Relaxed structures: amorphous Co75Hf19B6

A learned potential made each cell by melting and quenching, and DFT then relaxed it at 0 K.

A cell of the glass, with its volume free (B6Co74Hf19), relaxed in r2SCAN:
99
Lattice="10.7075 0 0 0 10.7075 0 0 0 10.7075" pbc="T T T"
Hf 6.638 5.835 0.075
Co 5.534 1.297 0.283
Co 1.387 3.814 0.423
Co 8.1 8.002 0.371
Hf 10.093 5.606 0.711
Co 6.807 10.154 0.663
Hf 9.568 10.342 0.706
Co 5.925 3.564 0.834
Hf 3.159 1.651 0.855
Co 9.859 2.653 0.88
Co 4.188 9.745 1.095
Co 1.412 10.388 1.166
Co 7.571 1.671 1.35
Co 3.954 4.867 1.253
Co 4.233 7.226 1.541
Co 2.29 8.425 1.784
Co 8.318 6.627 2.179
Co 10.624 7.858 2.186
B 8.773 8.674 2.271
Co 2.389 3.538 2.425
Hf 7.961 4.005 2.538
Co 1.018 1.507 2.615
Hf 6.361 8.194 2.646
Co 4.944 2.978 2.661
Co 0.004 3.769 2.713
Co 5.817 5.507 2.651
Hf 1.849 5.971 2.744
Hf 5.378 0.437 2.943
Co 8.08 10.443 2.859
Co 9.379 1.695 2.988
B 4.018 8.857 2.977
Co 2.745 10.496 3.308
Co 10.01 5.774 3.665
Hf 10.691 9.961 3.776
Co 7.256 1.926 4.006
Co 3.141 2.038 3.961
Co 3.694 4.495 4.1
Co 4.287 6.771 4.066
Co 2.41 8.137 4.111
Co 8.749 8.091 4.146
Co 7.61 5.862 4.29
B 0.007 2.332 4.392
B 5.573 5.17 4.564
Co 1.228 3.867 4.708
Co 4.755 9.169 4.786
Co 5.154 2.875 4.96
Co 9.199 3.626 5.026
Co 0.403 7.635 5.123
Hf 7.333 10.007 5.136
Co 1.471 1.148 5.189
Co 9.289 1.169 5.329
B 9.272 6.63 5.325
Co 2.265 6 5.495
Co 6.878 4.141 5.686
Co 2.257 9.692 5.696
Hf 6.255 7.227 5.982
Hf 4.464 0.615 6.068
Co 6.935 1.579 6.239
Co 3.656 7.629 6.335
Co 4.612 5.261 6.366
Co 0.026 10.219 6.4
Hf 2.887 3.351 6.562
Hf 0.067 5.275 6.702
Co 8.237 5.712 6.728
Hf 9.121 8.311 7.053
Hf 0.147 2.081 7.288
Co 8.627 0.311 7.43
Co 5.428 3.012 7.373
Co 2.135 0.463 7.53
Co 6.24 9.413 7.471
Hf 8.217 3.275 7.745
Co 3.874 9.412 7.739
Hf 1.442 8.35 7.833
Co 2.765 6.04 7.877
Co 6.345 5.138 8.071
Co 6.554 0.882 8.471
Co 4.844 6.974 8.482
Co 7.266 7.402 8.634
Co 4.171 1.425 8.656
Co 1.568 4.384 8.746
Co 10.476 10.327 8.846
Co 8.877 5.752 8.959
Co 2.127 2.283 9.091
Co 0.446 6.337 9.128
Co 7.85 9.682 9.297
Co 10.266 3.678 9.398
Co 6.354 2.866 9.49
Hf 4.079 4.249 9.461
Co 9.689 8.075 9.495
Co 4.93 10.203 9.611
Co 8.713 1.425 9.672
Co 2.367 10.402 9.714
Co 3.303 8.261 10.017
Co 0.535 1.37 10.31
B 4.249 6.488 10.413
Co 5.71 8.225 10.413
Co 8.18 3.748 10.492
Co 0.917 8.295 10.643
Co 2.218 6.168 10.691

A cell of the glass, with its volume free (B6Co76Hf19), relaxed in r2SCAN:
101
Lattice="10.7828 0 0 0 10.7828 0 0 0 10.7828" pbc="T T T"
Co 5.63 3.205 0.107
Co 9.839 4.896 0.271
Co 10.535 7.297 0.258
Co 0.54 9.813 0.349
Co 5.903 9.835 0.301
Co 3.41 2.313 0.659
Hf 3.209 10.276 0.825
Co 6.37 5.307 0.948
Co 8.284 6.966 0.925
B 2.396 6.471 1.043
Co 1.212 1.429 1.179
Co 3.695 4.832 1.172
Co 5.44 1.148 1.319
Hf 4.606 7.551 1.672
Co 9.769 0.738 1.778
Hf 7.901 2.786 1.822
Co 10.496 3.306 1.817
Co 1.436 8.104 1.845
Co 7.53 0.089 1.991
Co 7.021 8.61 1.991
Co 9.827 8.976 1.972
Co 0.58 5.642 2.104
B 9.975 6.99 2.201
Co 4.918 3.19 2.342
Co 8.83 5.28 2.644
Co 5.219 10.006 2.672
Hf 2.088 3.491 2.786
Co 3.528 1.16 2.938
Co 2.603 6.465 3.039
Co 6.595 6.509 3.031
Hf 1.187 10.44 3.145
Co 3.162 8.973 3.337
Co 6.585 4.29 3.359
Co 4.443 5.275 3.43
Co 8.548 7.741 3.479
B 8.25 1.075 3.621
Co 6.173 1.429 3.681
Co 9.399 10.128 3.843
Co 10.318 4.489 4.218
Co 7.151 10.043 4.204
Hf 10.447 1.927 4.25
Hf 0.334 7.702 4.319
Co 1.59 5.353 4.803
Co 6.302 8.072 4.795
Hf 4.459 3.009 4.924
Co 8.02 5.979 4.913
Co 2.166 1.059 5.123
Hf 4.475 10.584 5.093
Hf 7.732 3.216 5.24
Co 5.791 5.62 5.29
Hf 3.75 7.355 5.269
Co 1.666 3.199 5.477
Co 2.052 9.288 5.644
Co 8.495 0.716 5.673
Co 8.728 8.39 5.688
Co 10.679 10.245 5.8
Co 3.346 4.915 6.394
Co 6.011 1.576 6.544
Co 9.937 3.219 6.525
Co 6.669 10.119 6.503
Co 1.511 6.728 6.592
Hf 9.769 5.863 6.688
Co 5.504 4.34 7.106
Co 3.407 2.3 7.188
Co 0.032 8.328 7.236
Co 3.113 0.017 7.331
Hf 6.965 7.159 7.316
Co 4.815 8.96 7.268
Hf 0.652 1.389 7.449
Co 8.713 9.848 7.426
B 1.274 9.857 7.415
Co 7.789 4.423 7.622
Hf 1.269 4.216 7.779
Co 4.573 6.507 7.804
Co 2.622 8.367 7.858
Hf 8.289 1.573 8.151
Co 6.124 2.79 8.588
Co 2.489 6.187 8.617
Co 9.07 7.968 8.78
Co 6.684 9.471 8.8
Co 10.473 10.296 8.806
Co 9.812 3.88 8.896
Co 0.146 6.374 8.934
Hf 4.919 0.649 9.106
Hf 3.804 3.917 9.268
Co 6.125 5.264 9.305
Co 2.04 10.124 9.307
Co 2.444 1.651 9.448
B 0.305 8.48 9.419
Co 8.411 5.912 9.477
Co 4.336 8.645 9.57
B 0.596 0.802 10.061
Co 7.808 3.63 10.055
Co 6.497 7.53 10.231
Co 0.943 3.135 10.325
Co 4.147 6.333 10.273
Co 2.107 7.865 10.306
Co 7.127 1.249 10.469
Co 9.679 1.96 10.498
Co 1.509 5.283 10.555
Hf 8.64 9.76 10.579

A cell of the glass, with its volume free (B6Co74Hf19), relaxed in r2SCAN:
99
Lattice="10.7105 0 0 0 10.7105 0 0 0 10.7105" pbc="T T T"
Co 0.254 9.837 0.084
Co 9.056 0.819 0.427
Co 7.493 5.023 0.44
Co 2.593 6.315 0.36
Co 0.377 7.268 0.733
Co 6.717 7.294 0.661
Co 5.294 3.316 0.826
Co 9.785 4.84 0.854
Co 2.296 0.174 1.089
Co 1.29 4.385 1.079
Co 5.985 9.476 1.269
Co 7.782 2.961 1.593
Co 8.815 7.022 1.638
Co 3.038 2.44 1.692
B 1.307 9.174 1.695
Co 4.507 7.095 1.812
Co 4.619 0.695 1.861
Co 3.662 9.175 1.891
Co 10.699 0.17 2.165
Co 10.216 2.813 2.195
Co 6.075 5.236 2.211
Hf 3.492 4.875 2.295
Co 8.35 9.473 2.345
B 8.936 1.265 2.416
B 1.36 1.684 2.495
Co 7.033 0.629 2.586
Co 2.087 7.455 2.551
Co 0.312 5.755 2.745
Hf 8.53 5.111 3.228
Hf 5.555 2.615 3.326
Co 1.426 3.665 3.331
Hf 6.564 7.802 3.347
Hf 10.336 8.283 3.406
Hf 2.158 10.322 3.807
Co 5.093 10.323 3.931
Co 8.278 2.565 3.994
Co 3.835 8.196 4.047
Co 2.935 2.073 4.053
Co 9.038 0.228 4.169
Co 4.821 6.08 4.212
B 7.163 9.977 4.215
Co 0.357 1.604 4.285
Co 1.843 5.798 4.487
Co 6.487 4.642 4.576
Co 10.263 3.886 4.662
Co 3.691 4.136 4.814
Co 1.514 8.031 5.147
Co 8.363 8.6 5.095
Co 6.905 0.97 5.156
Co 10.168 6.104 5.304
B 6.703 2.878 5.515
Co 10.704 10.1 5.548
Co 3.519 9.675 5.93
Hf 4.408 1.471 6.012
Co 8.251 4.057 6.041
Co 9.664 1.814 6.134
Hf 1.671 3.539 6.172
Hf 7.365 6.503 6.179
Co 1.635 0.835 6.342
Hf 3.49 6.998 6.327
Hf 5.977 9.332 6.443
Co 8.424 10.511 6.492
Co 10.226 8.117 6.571
Hf 5.258 4.416 6.836
Co 1.046 6.287 7.043
Co 10.095 3.955 7.337
Co 6.738 1.956 7.386
Co 1.663 8.95 7.391
B 3.05 0.066 7.519
Co 9.396 6.14 7.721
Co 8.379 8.441 7.898
Co 5.235 6.943 7.989
Co 3.083 4.769 8.145
Co 0.601 2.238 8.173
Co 2.938 2.203 8.227
Hf 10.393 10.45 8.308
Co 4.896 0.418 8.443
Co 8.863 1.86 8.403
Co 3.836 8.992 8.373
Co 7.533 10.658 8.592
Hf 7.727 4.221 8.704
Co 2.652 6.966 8.82
Co 5.075 2.89 8.862
Co 0.202 7.827 9.04
Co 7.147 6.799 9.065
Co 2.138 0.046 9.268
Hf 0.662 5.047 9.336
Co 6.13 9.027 9.288
Hf 4.984 5.335 10.042
Co 9.189 6.525 10.041
Co 9.212 2.989 10.338
Co 2.984 3.734 10.277
Co 3.793 1.583 10.383
Co 4.505 7.79 10.38
Co 2.227 8.659 10.447
Hf 8.542 9.019 10.527
Co 4.258 10.083 10.491
Hf 6.53 1.264 10.581
Hf 0.857 1.948 10.701

A cell of the glass, with its volume free (B6Co76Hf19), relaxed in r2SCAN:
101
Lattice="10.8005 0 0 0 10.8005 0 0 0 10.8005" pbc="T T T"
Co 8.616 3.555 0.105
Hf 0.31 5.055 0.495
Co 5.674 2.056 0.581
Hf 2.041 7.811 0.678
Co 10.078 8.725 0.691
Co 5.975 6.136 0.833
Co 2.248 3.346 1.024
Co 7.994 1.476 1.053
Co 5.729 10.517 1.215
Co 9.92 0.208 1.53
Co 7.87 9.656 1.622
Co 1.48 1.263 1.829
Co 3.798 1.385 1.835
Co 7.122 3.991 1.856
Hf 8.543 6.663 1.88
Co 3.559 9.553 1.937
Co 4.606 3.955 2.043
Co 5.925 8.217 2.031
Co 4.034 6.765 2.134
Co 1.03 9.79 2.062
Co 0.325 7.26 2.346
Co 2.226 5.297 2.369
Hf 10.088 2.919 2.554
Co 6.063 1.838 2.786
Co 6.36 5.983 3.192
B 7.743 2.62 3.277
Co 8.306 0.661 3.367
Co 1.936 3.123 3.427
Co 10.747 5.357 3.358
B 7.423 8.355 3.361
Hf 9.718 9.131 3.528
Co 0.083 0.757 3.68
Co 8.531 4.613 3.702
B 2.091 6.8 3.686
Hf 5.533 10.265 3.677
Co 2.491 0.204 3.767
Co 3.91 8.271 3.932
Co 1.691 8.74 3.862
Hf 4.102 2.089 4.458
Co 6.465 3.765 4.473
Hf 4.187 5.497 4.51
Co 6.017 7.738 4.734
Co 8.909 2.558 4.913
Co 1.689 5.232 5.003
Hf 8.389 6.746 5.076
Co 0.262 7.23 5.077
Co 7.64 9.573 5.06
Co 6.834 1.16 5.211
Co 10.341 4.384 5.424
Co 0.606 9.94 5.453
Co 9.38 0.378 5.561
Hf 1.05 1.975 5.68
B 2.787 3.786 5.69
Co 2.649 7.415 5.745
Co 4.772 3.665 6.19
Co 5.513 9.841 6.21
Hf 2.972 9.984 6.191
Co 9.464 8.796 6.272
Co 8.405 4.564 6.501
Co 6.205 5.621 6.616
Co 4.735 7.557 6.617
Co 6.836 2.85 6.785
B 1.414 6.386 6.835
Co 9.18 2.3 7.142
Co 7.007 8.035 7.082
Co 1.028 4.473 7.214
Co 0.806 8.284 7.245
Co 3.282 5.429 7.314
Co 10.188 6.362 7.296
Hf 4.79 1.236 7.486
Co 2.847 2.891 7.478
Hf 7.61 10.616 7.616
Hf 10.728 10.711 7.944
Co 0.343 2.482 8.093
Co 8.071 6.338 8.124
Co 5.001 4.074 8.388
Co 9.221 8.445 8.431
Co 5.327 9.197 8.469
Hf 3.066 7.862 8.583
Co 7.487 4.12 8.655
Co 2.144 1.102 8.763
Co 9.908 4.441 8.843
Co 5.639 6.385 8.884
Co 1.188 6.122 9.019
Co 6.266 2.157 9.152
Co 8.528 1.854 9.259
Co 1.8 3.762 9.462
Co 0.586 8.716 9.491
Co 3.92 2.61 9.956
Co 9.856 6.904 9.965
Co 6.825 0.176 10.07
Co 9.121 10.416 10.138
Hf 7.193 8.313 10.161
Hf 3.989 10.607 10.239
Co 7.952 5.683 10.381
Hf 10.733 1.961 10.529
Co 6.007 4.158 10.498
Hf 3.607 5.326 10.531
B 2.362 1.631 10.75
Co 1.302 10.504 10.682
Co 4.587 8.043 10.794
